Relaxed structures: amorphous SiO2/HfO2 with an oxide layer of 50% Ba and 50% Lu

Each slab has the added oxide between SiO2 below and HfO2 above. Learned potentials melted, quenched and relaxed it. DFT then relaxed only its middle, for up to 12 steps.

A slab (Ba4Hf24Lu4O106Si24), relaxed in r2SCAN:
162
Lattice="10.5 0 0 0 10.5 0 0 0 29" pbc="T T F"
O 1.223 1.496 5.145
O 0.797 4.043 5.138
O 8.543 4.627 5.114
O 10.306 6.548 5.136
O 3.434 2.932 5.429
O 5.775 4.204 5.375
O 0.224 9.252 5.474
Si 10.056 5 5.618
Si 1.808 2.898 5.754
Si 1.114 0.074 5.926
Si 7.151 4.893 5.938
O 6.842 6.506 5.97
O 2.092 7.518 5.966
Si 0.482 7.724 6.018
O 2.669 10.062 5.98
Si 4.738 3.371 6.332
O 4.549 8.046 6.276
Si 3.081 8.616 6.614
Si 5.918 7.465 6.907
O 5.706 2.26 7.102
O 10.038 4.964 7.249
O 0.391 0.531 7.294
O 1.788 3.089 7.391
O 7.397 4.171 7.385
O 6.677 8.809 7.389
O 8.363 1.619 7.479
O 4.088 4.281 7.528
O 0.072 7.45 7.594
Si 7.131 2.637 7.869
Si 9.507 0.617 8.102
O 5.611 6.534 8.199
O 2.691 8.867 8.179
O 8.942 9.605 8.207
Si 2.647 4.184 8.264
O 1.87 5.605 8.253
Si 0.286 5.98 8.274
Si 7.537 9.067 8.734
O 6.948 2.769 9.486
O 9.779 1.158 9.579
O 7.433 7.725 9.648
O 10.141 5.836 9.738
Si 5.901 7.134 9.688
Si 3.261 8.449 9.668
O 4.886 8.434 9.7
O 6.889 10.247 9.658
O 3.087 4.145 9.839
O 1.85 1.447 10.112
O 4.507 0.789 10.205
O 2.908 6.951 10.193
Si 0.324 1.741 10.648
O 0.117 3.369 10.581
O 2.676 9.523 10.725
Si 5.87 0.158 10.84
Si 2.964 5.443 10.809
Si 3.028 0.638 10.893
O 5.641 6.133 10.877
Si 0.056 4.901 10.998
Si 6.854 2.838 11.089
O 1.504 5.356 11.498
O 6.656 1.337 11.676
O 8.169 3.413 11.847
O 5.671 3.699 11.765
O 5.524 9.599 12.006
O 0.04 1.099 12.079
O 3.806 5.355 12.18
Si 5.515 5.245 12.344
O 9.743 5.36 12.32
O 3.079 1.123 12.415
O 7.2 5.764 12.691
Si 8.383 4.678 12.866
Lu 1.423 0.948 13.616
Ba 1.971 6.89 13.592
Si 5.421 9.296 13.601
O 4.361 8.099 13.938
O 5.334 5.188 14.016
O 6.923 8.89 14.096
O 1.67 9.349 14.131
O 1.12 2.824 14.427
O 8.546 4.161 14.377
Ba 6.787 2.005 14.632
O 4.802 10.463 14.557
Lu 6.567 6.865 14.803
Ba 3.401 3.738 14.973
Ba 9.406 9.291 15.219
Hf 3.199 9.4 15.458
Lu 10.226 3.649 15.611
O 1.328 5.295 15.628
O 8.467 7.076 15.792
O 1.996 0.59 15.912
O 9.058 1.674 16.015
O 2.335 7.722 16.144
O 4.828 2.103 16.213
O 5.341 7.386 16.408
Hf 1.704 6.267 17.317
O 10.218 4.824 17.596
O 3.482 4.959 17.611
O 3.612 10.044 17.617
O 6.943 0.015 17.733
O 6.997 2.536 17.683
Lu 8.718 6.4 17.744
O 10.249 10.173 17.697
Hf 1.657 0.798 17.803
O 6.778 5.357 17.811
Hf 5.188 1.388 17.914
Hf 8.698 1.356 17.943
Hf 4.973 6.446 18.012
O 0.264 2.247 18.167
O 0.258 7.425 18.196
O 3.028 2.142 18.4
O 3.086 7.309 18.605
O 8.393 8.107 18.983
Hf 6.929 3.918 19.222
O 5.442 8.044 19.192
Hf 3.493 3.875 19.343
Hf 10.224 8.993 19.291
O 5.231 2.791 19.407
Hf 10.289 3.904 19.355
Hf 3.6 9.034 19.359
Hf 6.921 9.388 19.364
O 8.635 2.754 19.465
O 1.671 10.009 19.594
O 1.653 4.775 19.71
O 5.131 0.009 19.759
O 8.708 0.007 19.764
O 5.099 5.215 19.781
O 8.699 5.231 19.754
O 3.416 1.72 21.359
O 6.921 1.72 21.36
O 10.409 1.723 21.364
O 3.425 6.975 21.365
O 6.92 6.973 21.368
O 10.419 6.975 21.373
O 3.42 4.446 21.55
O 6.919 4.445 21.559
O 10.417 4.449 21.562
O 3.416 9.694 21.558
O 6.919 9.692 21.561
O 10.415 9.695 21.565
Hf 1.665 0.312 21.848
Hf 5.168 0.308 21.842
Hf 8.665 0.312 21.849
Hf 1.67 5.565 21.849
Hf 5.17 5.564 21.847
Hf 8.667 5.565 21.855
Hf 3.418 2.977 22.941
Hf 6.916 2.972 22.946
Hf 10.415 2.977 22.949
Hf 3.418 8.226 22.952
Hf 6.917 8.225 22.955
Hf 10.417 8.228 22.959
O 1.665 1.685 23.316
O 5.168 1.681 23.311
O 8.663 1.682 23.322
O 1.676 6.933 23.323
O 5.168 6.93 23.325
O 8.666 6.932 23.331
O 1.671 4.125 23.371
O 5.164 4.123 23.372
O 8.665 4.124 23.379
O 1.667 9.376 23.379
O 5.167 9.374 23.375
O 8.665 9.376 23.383

A slab (Ba4Hf24Lu4O106Si24), relaxed in r2SCAN:
162
Lattice="10.5 0 0 0 10.5 0 0 0 29" pbc="T T F"
O 4.267 8.167 5.017
O 4.216 2.88 5.145
O 5.078 5.465 5.071
O 3.462 0.288 5.26
O 1.594 2.156 5.539
O 9.48 2.924 5.457
O 6.843 3.628 5.509
Si 5.203 6.975 5.696
O 1.657 8.867 5.656
Si 3.172 1.799 5.816
Si 5.261 3.991 5.77
O 6.788 7.422 5.799
Si 3.259 9.254 5.767
O 10.28 0.239 5.892
O 8.656 5.58 5.98
O 9.494 8.159 6.028
Si 0.085 1.847 6.088
Si 8.335 3.964 6.084
Si 0.212 9.227 6.379
Si 8.275 7.118 6.46
O 4.516 6.729 7.136
O 3.715 9.208 7.338
O 3.427 1.845 7.427
O 4.916 3.97 7.383
O 0.013 2.103 7.69
O 8.313 3.641 7.665
O 0.502 9.185 7.998
O 8.092 7.309 8.08
Si 3.869 7.798 8.135
Si 4.4 2.756 8.356
Si 9.313 2.744 8.558
O 2.362 7.375 8.563
O 5.733 1.923 8.751
O 9.957 5.473 8.789
O 8.338 1.545 9.188
Si 1.128 8.296 9.21
Si 9.033 6.728 9.254
O 4.741 7.961 9.496
O 3.691 3.232 9.696
O 1.806 4.934 9.834
O 10.216 7.702 9.787
Si 6.887 1.938 9.856
O 10.148 3.246 9.88
Si 0.231 4.756 10.043
O 7.992 6.297 10.365
O 7.196 3.39 10.534
O 4.345 5.602 10.502
Si 3.185 4.489 10.573
O 1.652 9.071 10.554
Si 4.684 7.137 10.912
O 6.309 0.996 11.036
O 10.315 5.374 11.454
O 6.088 7.242 11.703
O 3.474 7.652 11.839
Ba 10.491 0.801 11.909
Si 7.502 6.494 11.889
Si 7.525 3.481 12.142
O 2.83 4.112 12.081
Si 2.106 8.497 12.096
O 3.83 1.75 12.153
Si 5.423 1.412 12.375
O 8.862 2.761 12.591
O 7.36 5.038 12.589
O 0.923 7.477 12.618
O 8.774 7.191 12.663
O 6.14 2.854 12.821
Si 10.236 6.352 12.758
Si 2.861 2.763 13.03
O 2.31 9.708 13.1
O 1.321 2.314 13.265
O 5.634 0.346 13.471
O 10.285 5.447 14.055
O 5.95 8.292 14.302
O 3.613 3.066 14.413
O 5.03 5.728 14.59
Lu 4.22 9.754 14.573
Lu 9.909 3.147 14.659
Lu 5.74 3.863 14.806
Si 5.152 7.207 15.191
O 3.669 7.843 15.332
O 9.293 1.02 15.37
O 7.768 3.28 15.354
Ba 2.066 5.888 15.558
Ba 8.233 8.29 15.722
O 3.531 0.34 16.24
O 0.833 3.437 16.167
O 6.367 0.118 16.294
Hf 7.729 1.634 16.469
Lu 3.097 2.342 16.502
O 5.213 3.12 16.632
O 5.972 7.152 16.603
O 0.478 7.553 16.561
Ba 0.593 10.257 17.127
O 9.149 2.132 17.921
Hf 5.181 10.494 17.931
O 1.569 1.911 18.027
O 1.433 5.251 18.1
O 9.217 8.519 18.13
O 9.384 5.22 18.178
O 4.056 8.713 18.164
Hf 0.313 3.531 18.292
O 6.615 5.198 18.31
O 4.117 5.284 18.26
O 4.094 1.802 18.396
Hf 0.072 6.871 18.363
O 6.664 1.534 18.462
Hf 5.467 7.001 18.578
Hf 5.443 3.554 18.681
O 6.489 9.136 18.748
O 1.674 7.242 19.592
O 1.685 10.339 19.573
Hf 2.759 5.29 19.737
Hf 2.667 1.643 19.792
Hf 8.213 1.898 19.777
Hf 8.056 5.235 19.757
Hf 8.137 8.689 19.786
Hf 2.95 8.827 19.839
O 1.641 3.511 19.909
O 6.939 6.977 19.98
O 6.939 3.49 20.09
O 4.199 0.028 20.234
O 8.985 0.045 20.196
O 9.495 3.482 20.171
O 9.441 6.974 20.227
O 4.155 3.611 20.263
O 4.17 7 20.255
O 2.989 1.772 21.903
O 8.239 1.769 21.904
O 2.989 5.27 21.905
O 8.236 5.271 21.905
O 2.989 8.771 21.903
O 8.239 8.767 21.903
O 0.269 1.768 22.103
O 5.517 1.772 22.104
O 0.267 5.266 22.104
O 5.517 5.274 22.104
O 0.267 8.769 22.101
O 5.518 8.772 22.102
Hf 4.406 0.02 22.388
Hf 9.657 0.019 22.388
Hf 4.406 3.522 22.388
Hf 9.656 3.517 22.389
Hf 4.405 7.023 22.389
Hf 9.656 7.018 22.388
Hf 1.745 1.767 23.491
Hf 6.992 1.77 23.491
Hf 1.743 5.266 23.491
Hf 6.991 5.271 23.492
Hf 1.742 8.767 23.49
Hf 6.994 8.77 23.49
O 0.599 0.017 23.915
O 3.04 0.019 23.861
O 5.848 0.02 23.915
O 8.289 0.022 23.86
O 0.599 3.516 23.916
O 3.04 3.519 23.861
O 5.846 3.523 23.916
O 8.287 3.519 23.86
O 0.6 7.018 23.913
O 3.04 7.021 23.862
O 5.849 7.024 23.915
O 8.291 7.022 23.863

A slab (Ba4Hf24Lu4O106Si24), relaxed in r2SCAN:
162
Lattice="10.5 0 0 0 10.5 0 0 0 29" pbc="T T F"
O 6.141 0.869 5.209
O 4.824 8.987 5.33
O 6.362 3.542 5.435
O 5.346 5.989 5.387
O 8.602 1.873 5.496
O 3.577 0.885 5.829
Si 7.016 2.098 5.836
Si 4.957 0.007 5.937
O 0.947 1.643 5.97
O 10.083 3.88 5.958
O 9.335 6.486 6.02
Si 5.143 7.518 5.997
O 1.465 5.712 6.063
Si 9.977 2.309 6.304
Si 5.979 4.816 6.365
Si 10.425 5.354 6.515
O 6.708 7.78 6.477
Si 2.174 0.802 6.65
O 1.809 9.721 6.621
Si 7.979 6.825 6.895
O 3.753 7.246 6.86
O 7.331 5.355 7.084
Si 2.366 6.455 7.214
O 6.782 2.084 7.448
O 5.356 10.391 7.534
O 5.014 4.557 7.646
O 1.222 7.476 7.759
O 9.706 1.882 7.851
Si 1.21 9.049 7.969
O 10.347 5.186 8.13
O 2.41 1.189 8.246
O 8.545 7.534 8.215
O 10.334 9.829 8.244
Si 6.513 0.741 8.305
O 2.702 5.34 8.341
O 7.905 10.429 8.324
Si 9.359 0.531 8.685
Si 4.13 4.897 8.962
O 2.161 9.291 9.278
O 4.67 6.3 9.648
Si 2.428 0.368 9.669
Si 9.915 4.799 9.65
O 5.452 8.938 9.805
O 6.156 1.001 9.855
O 8.684 3.876 9.884
Si 8.566 7.4 9.853
O 3.971 3.669 9.953
O 9.295 0.974 10.23
O 9.666 6.302 10.285
O 7.078 6.921 10.375
Si 5.55 7.427 10.408
O 3.779 0.39 10.503
O 0.757 4.342 10.535
Si 5.293 10.368 10.613
O 1.285 0.808 10.691
O 9.037 8.69 10.696
Si 10.361 0.945 11.434
Ba 2.071 6.928 11.356
Si 3.877 3.546 11.613
O 4.822 7.636 11.869
Ba 7.423 3.608 11.987
Si 0.913 3.676 12.028
O 5.045 2.604 12.114
O 2.39 2.991 12.06
O 3.942 5.063 12.136
O 5.733 10.082 12.148
O 10.361 2.388 12.227
Si 9.408 8.726 12.345
O 9.967 10.302 12.483
O 0.146 7.757 12.71
Si 4.912 8.893 12.973
O 0.606 4.726 13.195
O 8.09 8.4 13.17
O 3.563 9.583 13.471
O 6.908 5.471 13.906
Lu 4.596 5.733 14.057
O 2.812 6.896 14.164
O 5.506 8.168 14.274
Ba 4.88 1.455 14.395
O 7.539 2.723 14.591
Lu 0.739 6.546 14.572
Lu 7.436 7.334 14.888
O 4.904 3.869 15.037
Ba 10.048 2.59 15.189
O 9.49 7.725 15.516
Lu 3.354 8.603 15.458
O 1.247 8.869 15.474
Hf 6.813 4.228 15.556
O 9.363 10.486 15.76
O 5.625 6.233 15.997
Si 10.223 9.115 15.962
O 8.648 5.087 16.14
O 1.5 5.306 16.123
O 4.576 10.115 16.365
O 10.189 1.836 17.622
O 3.495 7.329 17.597
O 10.211 9.216 17.596
O 7.115 1.757 17.66
O 3.856 1.869 17.659
O 7.218 7.118 17.8
O 7.098 9.751 17.756
Hf 8.836 0.296 17.915
Hf 5.37 0.504 17.907
Hf 1.99 5.739 17.917
Hf 5.312 6.061 17.924
O 6.647 4.48 17.975
Hf 8.752 5.773 18.021
O 0.089 6.608 18.055
O 3.868 4.763 18.47
O 1.507 3.997 18.759
O 8.99 4.13 19.148
Hf 3.382 2.889 19.205
Hf 0.084 2.733 19.316
Hf 7.202 2.95 19.262
Hf 0.114 8.255 19.347
Hf 7.128 8.448 19.342
O 1.79 9.405 19.276
O 5.081 9.616 19.333
Hf 3.42 8.412 19.409
O 8.886 9.524 19.585
O 5.358 2.031 19.748
O 5.359 7.042 19.745
O 8.743 1.639 19.779
O 1.906 6.901 19.816
O 8.738 6.99 19.828
O 1.805 1.741 19.858
O 0.06 2.911 21.461
O 3.554 2.914 21.459
O 7.062 2.911 21.458
O 0.059 8.161 21.456
O 3.554 8.163 21.456
O 7.062 8.161 21.453
O 3.562 0.388 21.65
O 7.064 5.635 21.646
O 0.063 0.384 21.651
O 7.063 0.386 21.652
O 0.065 5.633 21.652
O 3.562 5.637 21.651
Hf 1.812 1.505 21.944
Hf 5.313 1.503 21.942
Hf 8.814 1.502 21.944
Hf 1.812 6.754 21.942
Hf 5.314 6.753 21.937
Hf 8.815 6.752 21.939
Hf 0.063 4.168 23.045
Hf 3.562 4.17 23.042
Hf 7.064 4.169 23.039
Hf 0.062 9.416 23.041
Hf 3.561 9.419 23.04
Hf 7.063 9.415 23.039
O 1.811 2.878 23.416
O 5.311 2.878 23.41
O 8.813 2.875 23.414
O 1.81 8.127 23.412
O 5.312 8.127 23.405
O 8.812 8.124 23.408
O 1.813 0.069 23.47
O 5.312 0.067 23.469
O 8.813 0.066 23.47
O 1.815 5.32 23.472
O 5.315 5.319 23.466
O 8.812 5.318 23.468

A slab (Ba4Hf24Lu4O106Si24), relaxed in r2SCAN:
162
Lattice="10.5 0 0 0 10.5 0 0 0 29" pbc="T T F"
O 1.266 4.502 5.121
O 0.423 7.21 5.23
O 9.204 5.132 5.298
O 2.024 1.841 5.447
O 6.231 4.824 5.486
O 1.295 9.807 5.514
O 7.524 7.031 5.555
O 6.347 9.361 5.636
Si 0.225 5.643 5.686
O 9.134 9.117 5.669
O 3.734 3.728 5.83
Si 7.704 5.474 5.893
Si 2.143 3.384 5.95
Si 0.193 8.676 5.954
O 3.873 10.435 6.038
Si 7.675 8.526 6.116
Si 2.305 0.413 6.18
Si 4.957 4.532 6.515
Si 5.14 9.681 6.711
O 4.251 5.845 7.153
O 0.579 5.734 7.279
O 7.866 5.01 7.441
O 1.551 3.405 7.492
O 4.654 8.32 7.45
O 0.396 8.59 7.546
O 5.615 3.677 7.731
O 7.579 8.41 7.742
O 2.048 0.667 7.764
O 5.914 10.472 7.913
O 7.849 2.363 8.18
Si 4.088 7.032 8.24
Si 7.139 3.821 8.26
Si 1.022 4.642 8.404
O 2.556 7.418 8.591
Si 7.001 9.549 8.736
Si 1.189 8.236 8.894
O 8.288 10.465 9.152
Si 2.342 0.482 9.317
O 10.208 4.885 9.396
O 3.916 0.336 9.552
Si 7.873 1.493 9.566
O 2.043 4.349 9.676
O 4.875 6.786 9.658
O 1.544 9.608 9.708
O 7.137 4.156 9.813
O 0.123 7.489 9.829
O 1.655 1.682 10.127
O 6.122 9.328 10.078
O 6.381 1.423 10.225
Si 5.272 0.219 10.45
Si 10.065 6.103 10.515
O 8.959 1.898 10.685
O 8.448 6.271 10.694
Si 1.791 3.175 10.81
Si 7.5 5.028 11.11
Si 4.914 6.592 11.33
O 0.412 3.243 11.695
O 3.081 3.164 11.727
O 6.114 5.539 11.706
O 3.5 6.141 11.838
O 0.243 6.018 11.936
Ba 10.183 9.744 11.887
O 4.833 0.291 11.951
Si 9.389 2.79 12.012
O 8.309 4.021 12.116
O 5.363 7.863 12.303
O 1.902 8.702 12.57
O 7.831 8.817 12.998
Lu 1.925 6.609 13.086
O 9.205 1.839 13.297
Lu 3.392 9.959 13.283
Si 3.284 3.165 13.358
Si 6.316 8.449 13.505
Ba 6.416 1.556 13.65
O 4.831 3.403 13.714
O 2.896 1.593 13.802
O 2.386 4.356 14.009
O 5.365 9.556 14.248
O 10.082 9.931 14.547
O 6.744 7.564 14.863
Hf 8.849 8.412 14.909
O 2.686 7.088 15.066
O 2.694 9.777 15.315
Hf 9.318 1.11 15.39
O 10.297 7.186 15.396
O 7.61 10.257 15.44
Ba 4.732 5.213 15.471
O 0.42 2.122 15.791
Lu 2.285 1.308 15.897
O 7.836 2.408 15.974
Si 2.874 8.355 16.04
Ba 0.811 4.62 16.154
O 4.458 8.192 16.528
Hf 6.41 9.038 16.533
O 3.578 2.814 16.6
O 8.366 8.347 16.886
O 9.208 0.602 17.541
O 2.104 8.351 17.496
Lu 10.276 7.561 17.57
O 5.812 0.45 17.722
Hf 7.542 1.877 17.849
O 9.547 5.663 17.799
O 2.652 0.648 17.935
O 2.699 5.816 17.862
O 5.527 5.838 17.872
Hf 4.204 2.08 18.318
O 6.022 3.087 18.377
Hf 4.126 7.201 18.379
O 6.147 8.408 18.476
O 0.812 3.725 18.834
O 8.673 2.894 19.064
O 0.205 9.089 19.12
Hf 2.155 9.923 19.381
Hf 9.561 0.15 19.465
O 3.854 3.559 19.549
Hf 9.521 4.671 19.466
Hf 2.229 4.816 19.53
Hf 5.819 4.783 19.498
O 3.846 8.811 19.605
Hf 5.678 9.941 19.605
O 7.527 0.486 19.863
O 4.179 0.797 20.016
O 7.609 5.575 19.989
O 0.758 0.905 20.052
O 0.616 6.03 20.069
O 4.204 6.072 20.079
O 2.371 4.799 21.67
O 5.875 4.79 21.673
O 9.371 4.794 21.671
O 2.366 10.045 21.67
O 5.873 10.041 21.675
O 9.363 10.044 21.674
O 2.372 2.069 21.872
O 5.872 2.066 21.879
O 9.37 2.069 21.874
O 2.369 7.321 21.856
O 5.869 7.315 21.864
O 9.367 7.318 21.86
Hf 0.618 6.204 22.148
Hf 0.619 0.955 22.16
Hf 4.119 0.955 22.166
Hf 7.62 0.952 22.167
Hf 4.117 6.202 22.154
Hf 7.619 6.199 22.154
Hf 2.368 8.785 23.249
Hf 2.372 3.541 23.256
Hf 5.873 3.537 23.261
Hf 9.373 3.54 23.258
Hf 5.87 8.782 23.254
Hf 9.368 8.783 23.252
O 0.621 4.829 23.621
O 4.119 4.828 23.626
O 7.623 4.827 23.628
O 0.614 10.074 23.625
O 4.114 10.073 23.628
O 7.617 10.071 23.634
O 0.623 2.389 23.687
O 4.121 2.389 23.692
O 7.623 2.386 23.695
O 0.619 7.633 23.676
O 4.116 7.633 23.68
O 7.618 7.631 23.68

A slab (Ba4Hf24Lu4O106Si24), relaxed in r2SCAN:
162
Lattice="10.5 0 0 0 10.5 0 0 0 29" pbc="T T F"
O 4.432 2.27 5.078
O 1.666 3.479 5.195
O 6.175 0.134 5.364
O 9.395 3.806 5.422
O 7.003 2.709 5.496
O 8.606 9.774 5.747
Si 5.783 1.675 5.805
Si 3.135 2.977 5.811
O 7.207 5.324 6.038
O 6.801 7.912 6.02
Si 0.353 3.848 6.146
Si 7.929 3.869 6.149
O 0.163 8.031 6.07
Si 7.053 9.508 6.19
O 0.58 0.2 6.304
O 3.737 4.37 6.376
O 2.503 6.864 6.523
Si 10.016 9.482 6.487
O 2.725 1.775 6.817
O 0.433 5.36 6.763
Si 6.63 6.561 6.925
Si 0.928 6.899 6.976
Si 3.577 5.791 7.122
O 5.041 6.431 7.214
Si 1.262 1.297 7.306
O 0.365 2.667 7.293
O 5.627 1.62 7.44
O 8.175 3.65 7.735
O 6.676 9.743 7.763
O 9.646 9.429 8.055
O 7.392 6.573 8.37
Si 6.426 0.661 8.497
O 0.65 7.372 8.531
O 2.892 5.455 8.553
O 1.536 0.612 8.735
O 7.923 1.244 8.76
Si 8.214 2.783 9.083
Si 10.213 8.481 9.222
O 5.546 0.54 9.814
Si 8.037 6.496 9.849
O 9.611 2.901 9.908
Si 3.33 6.169 9.981
O 3.613 7.799 9.973
O 6.971 3.254 10.057
O 8.966 7.831 10.08
O 0.673 9.213 10.229
Si 1.445 0.139 10.286
O 8.98 5.283 10.289
O 4.755 5.543 10.44
O 2.98 10.323 10.603
Si 9.53 3.967 11.139
O 2.194 5.8 11.06
O 6.988 6.668 11.114
Si 3.589 8.953 11.149
Si 6.063 0.252 11.323
O 7.514 10.138 11.329
O 0.717 0.816 11.571
Si 6.867 3.089 11.685
Si 5.668 5.802 11.745
O 2.692 3.103 11.76
O 5.022 9.542 11.829
O 0.318 4.358 11.991
O 6.135 1.701 12.108
Si 2.035 4.475 12.051
O 8.403 3.383 12.172
O 6.048 4.332 12.326
Lu 8.073 8.474 12.337
O 2.892 8.345 12.44
O 10.041 9.062 12.58
Si 0.195 0.001 12.939
O 5.137 6.646 12.96
Ba 0.896 7.138 13.524
O 2.291 4.978 13.587
O 9.584 0.871 13.689
O 1.51 10.36 13.947
Lu 4.379 8.388 13.953
O 6.608 9.118 14.132
O 8.475 7.288 14.205
Ba 1.591 2.5 14.274
Si 7.278 7.91 15.06
O 2.705 7.914 15.254
O 4.149 10.177 15.332
Ba 4.585 4.771 15.354
O 6.07 7.02 15.629
Lu 9.071 0.286 15.661
O 0.103 9.274 15.941
Hf 2.033 9.687 15.91
O 7.063 1.203 16.215
O 10.464 1.764 16.157
O 3.266 2.763 16.258
Hf 5.83 10.153 16.318
O 7.673 8.834 16.401
Ba 0.058 7.099 17.238
O 5.116 8.707 17.746
O 1.947 0.619 17.752
O 2.221 5.887 17.84
O 8.447 5.881 17.784
O 2.162 8.643 17.762
O 5.481 3.231 17.867
O 5.102 5.957 17.926
Lu 6.835 7.219 17.939
O 8.835 0.536 17.988
O 5.23 0.724 17.962
Hf 0.067 1.851 18.074
Hf 3.529 2.187 18.072
Hf 7.131 2.061 18.295
O 9.005 3.133 18.344
Hf 3.583 7.31 18.343
O 1.478 3.165 18.484
O 10.493 8.778 19.344
Hf 8.637 4.84 19.447
O 7.15 8.837 19.375
Hf 1.837 9.873 19.443
Hf 5.349 4.621 19.473
Hf 1.932 4.805 19.491
Hf 5.254 9.907 19.545
O 3.631 3.567 19.602
Hf 8.869 9.851 19.587
O 7.043 3.527 19.773
O 0.042 5.606 19.842
O 0.141 0.797 19.941
O 3.532 0.758 19.919
O 6.994 0.835 19.94
O 3.579 8.712 19.854
O 3.567 6.087 20.019
O 6.975 6.071 19.952
O 1.801 4.871 21.622
O 5.301 4.874 21.62
O 8.81 4.873 21.622
O 1.803 10.121 21.621
O 5.304 10.125 21.621
O 8.81 10.121 21.622
O 1.802 2.15 21.817
O 8.8 2.15 21.819
O 5.299 2.152 21.814
O 1.799 7.399 21.821
O 5.298 7.401 21.817
O 8.796 7.399 21.82
Hf 0.051 1.036 22.105
Hf 3.55 1.038 22.105
Hf 7.048 1.04 22.106
Hf 0.048 6.287 22.108
Hf 3.548 6.289 22.107
Hf 7.047 6.288 22.108
Hf 1.802 3.623 23.206
Hf 5.299 3.624 23.205
Hf 8.803 3.623 23.206
Hf 1.8 8.874 23.207
Hf 5.299 8.874 23.206
Hf 8.8 8.873 23.207
O 0.051 2.477 23.629
O 3.552 2.477 23.631
O 7.048 2.478 23.63
O 0.052 4.918 23.581
O 3.549 4.919 23.579
O 7.051 4.917 23.577
O 0.047 7.727 23.631
O 3.55 7.729 23.632
O 7.045 7.727 23.634
O 0.051 10.167 23.579
O 3.549 10.169 23.577
O 7.051 10.168 23.576

A slab (Ba4Hf24Lu4O106Si24), relaxed in r2SCAN:
162
Lattice="10.5 0 0 0 10.5 0 0 0 30" pbc="T T F"
O 7.487 4.775 5.484
O 4.785 4.361 5.593
O 6.222 2.207 5.756
O 9.976 4.324 5.917
O 9.567 6.902 5.949
O 2.153 3.563 5.953
Si 6.265 3.812 6.042
O 0.274 1.742 6.243
Si 8.825 5.439 6.247
O 1.538 8.068 6.169
O 9.984 9.557 6.338
O 6.051 10.086 6.316
O 8.296 1.01 6.409
Si 0.625 3.317 6.487
Si 3.409 4.463 6.476
O 2.889 5.972 6.498
O 4.306 8.141 6.573
Si 6.728 1.001 6.74
Si 10.488 8.053 6.687
Si 9.77 0.587 6.83
Si 2.859 7.511 6.937
Si 5.507 8.925 7.319
O 6.395 3.799 7.662
O 8.242 5.737 7.733
O 6.797 7.999 7.757
O 0.604 3.731 8.041
O 3.838 4.085 8.01
O 0.049 7.833 8.339
O 9.853 0.628 8.437
O 6.477 1.127 8.368
O 2.609 7.785 8.521
Si 7.15 6.618 8.55
O 4.895 9.647 8.637
Si 5.287 4.387 8.672
O 5.663 5.964 8.738
Si 1.305 8.288 9.288
O 1.441 9.902 9.437
Si 5.965 0.088 9.516
Si 0.339 3.418 9.587
Si 0.254 0.449 9.739
O 7.703 6.833 10.014
O 0.848 1.928 10.074
O 9.289 3.521 10.098
O 7.266 9.755 10.088
O 5.234 3.992 10.225
O 1.091 4.623 10.377
O 1.251 7.63 10.74
O 5.324 0.814 10.807
O 9.831 10.247 10.87
Si 8.35 9.697 11.303
Si 7.837 6.731 11.605
Si 9.02 3.86 11.674
Lu 4.727 5.196 11.851
O 8.781 5.442 11.898
Si 1.148 4.598 11.999
O 8.457 8.198 11.951
O 7.891 2.902 12.246
O 2.618 3.996 12.236
Si 1.849 7.362 12.213
O 3.457 6.967 12.315
Si 5.011 0.832 12.414
O 6.477 6.364 12.424
O 7.943 0.183 12.474
O 10.441 3.624 12.508
O 3.643 1.672 12.645
O 1.038 6.035 12.708
O 4.773 9.81 12.88
O 1.814 8.623 13.193
Si 7.728 1.599 13.258
O 6.095 1.532 13.415
Si 3.32 3.079 13.425
O 4.624 4.045 13.626
Hf 3.825 8.504 13.924
Ba 0.83 0.533 14.337
O 8.788 1.667 14.425
O 2.403 2.783 14.676
Lu 6.791 5.982 14.735
O 8.733 6.589 15.038
O 5.211 7.551 15.014
O 3.008 9.44 15.434
O 6.952 4.13 15.49
Ba 9.353 3.832 15.879
O 0.257 8.193 16.229
Ba 4.714 3.321 16.306
Hf 8.834 7.856 16.525
O 7.346 9.237 16.498
O 0.708 0.227 16.905
O 6.967 6.645 16.951
Hf 5.57 8.083 17.045
Hf 1.931 8.844 17.045
O 5.08 0.992 17.132
O 3.636 7.434 17.237
O 8.97 1.767 17.397
Lu 7.158 0.558 17.73
Si 10.242 0.904 18.021
O 5.195 4.702 18.544
O 9.045 4.931 18.48
O 9.054 7.439 18.531
O 5.679 9.546 18.622
O 2.577 9.957 18.639
O 1.897 4.975 18.656
O 1.6 7.539 18.673
O 9.236 10.242 18.73
Hf 4.25 0.606 18.933
O 5.534 7.107 18.909
O 0.531 1.917 19.042
Hf 7.329 5.96 19.015
Hf 3.591 6.17 19.004
Hf 0.163 6.017 19.252
O 6.231 1.867 19.411
O 3.637 2.369 19.557
Ba 8.763 2.579 20.19
Lu 1.848 3.369 20.154
Hf 5.307 3.526 20.186
Hf 1.934 8.795 20.329
Hf 9.072 8.825 20.295
O 3.625 7.547 20.439
Hf 5.661 8.534 20.418
O 7.443 7.382 20.46
O 7.035 4.634 20.56
O 0.159 7.481 20.642
O 0.229 4.704 20.747
O 3.705 4.78 20.72
O 7.291 9.9 20.791
O 0.308 9.997 20.812
O 3.983 10.07 20.764
O 5.51 3.55 22.427
O 2.007 3.553 22.428
O 9.005 3.552 22.426
O 2.012 8.803 22.433
O 5.505 8.801 22.426
O 9.007 8.8 22.429
O 2.007 0.83 22.625
O 5.505 0.829 22.625
O 9.007 0.827 22.623
O 2.008 6.081 22.623
O 5.508 6.078 22.621
O 9.008 6.08 22.623
Hf 0.257 4.968 22.91
Hf 3.757 4.966 22.909
Hf 7.256 4.966 22.91
Hf 0.257 10.217 22.913
Hf 3.756 10.216 22.914
Hf 7.255 10.216 22.911
Hf 2.007 2.303 24.013
Hf 5.507 2.304 24.014
Hf 9.006 2.304 24.011
Hf 2.009 7.552 24.015
Hf 5.508 7.553 24.011
Hf 9.008 7.553 24.014
O 0.256 1.158 24.438
O 3.755 1.157 24.44
O 7.257 1.158 24.436
O 0.254 3.6 24.384
O 3.758 3.598 24.385
O 7.257 3.6 24.387
O 0.258 6.407 24.437
O 3.759 6.405 24.436
O 7.258 6.407 24.435
O 0.256 8.849 24.389
O 3.76 8.848 24.391
O 7.254 8.849 24.386
